Relaxed structures: Fm-3m Xe(111) on P63/m Si3N4(10-10)

4 cells of Xe(111) on 3 of Si3N4(10-10), with [1-21] along [1-210]; the film is strained by +1.3% and +0.6% in the plane and −0.3% along its normal. The learned potential PET-MAD placed the film on the substrate, for up to three pairs of terminations. DFT then relaxed up to 6 Å on each side of the interface, with the rest of the substrate held and the rest of the film rigid, and the same atoms of each slab alone.

The interface (N72Si54Xe24), relaxed in r2SCAN+rVV10:
150
Lattice="0 7.5971 0 -8.7082 0 0 0 0 51.84" pbc="T T F"
N -6.529 3.792 6.503
N -3.626 3.792 6.503
N -0.723 3.792 6.503
N -6.533 6.566 6.62
N -3.63 6.566 6.62
N -0.727 6.566 6.62
Si -7.984 7.366 6.682
Si -5.082 7.366 6.682
Si -2.179 7.366 6.682
N -7.983 1.39 6.804
N -5.08 1.39 6.804
N -2.178 1.39 6.804
Si -6.531 2.332 7.209
Si -3.629 2.332 7.209
Si -0.726 2.332 7.209
Si -6.53 5.009 7.576
Si -3.628 5.009 7.576
Si -0.725 5.009 7.576
N -7.982 5.274 8.531
N -5.079 5.274 8.531
N -2.177 5.274 8.531
N -6.531 2.349 8.965
N -3.628 2.349 8.965
N -0.725 2.349 8.965
Si -7.982 2.409 9.908
Si -5.079 2.409 9.908
Si -2.177 2.409 9.908
Si -7.984 5.399 10.268
Si -5.081 5.399 10.268
Si -2.179 5.399 10.268
N -6.533 6.233 10.71
N -3.63 6.233 10.71
N -0.728 6.233 10.71
N -7.983 1.015 10.926
N -5.08 1.015 10.926
N -2.177 1.015 10.926
N -7.983 3.803 10.932
N -5.08 3.803 10.932
N -2.177 3.803 10.932
Si -6.531 0.215 11.419
Si -3.628 0.215 11.419
Si -0.726 0.215 11.419
Si -7.982 3.583 12.655
Si -5.08 3.583 12.655
Si -2.177 3.583 12.655
N -6.531 0 13.133
N -3.628 0 13.133
N -0.726 0 13.133
N -6.531 2.776 13.154
N -3.628 2.776 13.154
N -0.726 2.776 13.154
N -7.982 5.169 13.355
N -5.08 5.169 13.355
N -2.177 5.169 13.355
Si -6.531 6.005 13.804
Si -3.628 6.005 13.804
Si -0.726 6.005 13.804
Si -6.531 1.377 14.177
Si -3.628 1.377 14.177
Si -0.726 1.377 14.177
N -7.982 1.406 15.125
N -5.08 1.406 15.125
N -2.177 1.406 15.125
N -6.531 6.191 15.527
N -3.628 6.191 15.527
N -0.726 6.191 15.527
Si -7.982 6.22 16.476
Si -5.08 6.22 16.476
Si -2.177 6.22 16.476
Si -7.982 1.592 16.849
Si -5.08 1.592 16.849
Si -2.177 1.592 16.849
N -6.531 2.428 17.298
N -3.628 2.428 17.298
N -0.726 2.428 17.298
N -7.982 0 17.519
N -5.08 0 17.519
N -2.177 0 17.519
N -7.982 4.821 17.499
N -5.08 4.821 17.499
N -2.177 4.821 17.499
Si -6.531 4.014 17.998
Si -3.628 4.014 17.998
Si -0.726 4.014 17.998
Si -7.982 7.382 19.234
Si -5.08 7.382 19.234
Si -2.177 7.382 19.234
N -6.528 3.784 19.71
N -3.632 3.783 19.71
N -0.726 3.757 19.748
N -6.53 6.572 19.693
N -3.63 6.572 19.694
N -0.726 6.572 19.691
N -7.978 1.348 19.993
N -2.183 1.348 19.992
N -5.08 1.356 19.984
Si -6.526 2.21 20.432
Si -3.634 2.211 20.433
Si -0.727 2.162 20.445
Si -6.523 5.186 20.724
Si -3.637 5.186 20.723
Si -0.725 5.191 20.722
N -7.976 5.253 21.632
N -2.183 5.252 21.629
N -5.081 5.268 21.662
N -6.524 2.422 22.16
N -3.638 2.421 22.161
N -0.725 2.138 22.278
Si -5.081 2.708 23.137
Si -7.919 2.728 23.196
Si -2.241 2.727 23.195
Si -5.08 5.39 23.418
Si -8.009 5.464 23.37
Si -2.151 5.463 23.366
Si -0.726 0.582 23.567
N -0.727 6.503 23.568
N -3.629 6.369 23.741
N -6.529 6.369 23.751
Si -6.537 0.373 24.06
Si -3.624 0.372 24.059
N -7.959 1.203 24.148
N -2.202 1.201 24.148
N -8.03 4.032 24.131
N -2.13 4.033 24.129
N -5.08 1.175 24.15
N -5.079 3.952 24.17
Xe -0.48 6.338 27.262
Xe -4.844 6.361 27.318
Xe -7.003 2.59 27.398
Xe -2.735 2.605 27.443
Xe -4.834 3.76 30.927
Xe -0.47 3.82 30.883
Xe -7.028 7.565 30.864
Xe -2.673 7.586 30.891
Xe -4.83 1.254 34.41
Xe -0.476 1.254 34.41
Xe -7.008 5.052 34.41
Xe -2.654 5.052 34.41
Xe -7.008 2.52 37.934
Xe -2.654 2.52 37.934
Xe -4.83 6.318 37.934
Xe -0.476 6.318 37.934
Xe -4.844 3.79 41.528
Xe -0.49 3.79 41.528
Xe -7.021 7.588 41.528
Xe -2.667 7.588 41.528
Xe -4.841 1.29 45.134
Xe -0.487 1.29 45.134
Xe -7.018 5.088 45.134
Xe -2.664 5.088 45.134

The strained slab of Fm-3m Xe(111) alone (Xe24), relaxed in r2SCAN+rVV10:
24
Lattice="0 7.5971 0 -8.7082 0 0 0 0 32" pbc="T T F"
Xe -0.464 6.255 7.046
Xe -6.989 2.454 7.071
Xe -2.635 2.452 7.09
Xe -4.816 6.253 7.073
Xe -0.449 3.739 10.647
Xe -2.623 7.54 10.647
Xe -4.806 3.737 10.659
Xe -6.984 7.532 10.653
Xe -4.79 1.241 14.229
Xe -0.436 1.241 14.229
Xe -6.967 5.039 14.229
Xe -2.613 5.039 14.229
Xe -6.967 2.507 17.754
Xe -2.613 2.507 17.754
Xe -4.79 6.306 17.754
Xe -0.436 6.306 17.754
Xe -4.804 3.777 21.348
Xe -0.45 3.777 21.348
Xe -6.981 7.576 21.348
Xe -2.627 7.576 21.348
Xe -4.8 1.277 24.953
Xe -0.446 1.277 24.953
Xe -6.977 5.076 24.953
Xe -2.623 5.076 24.953
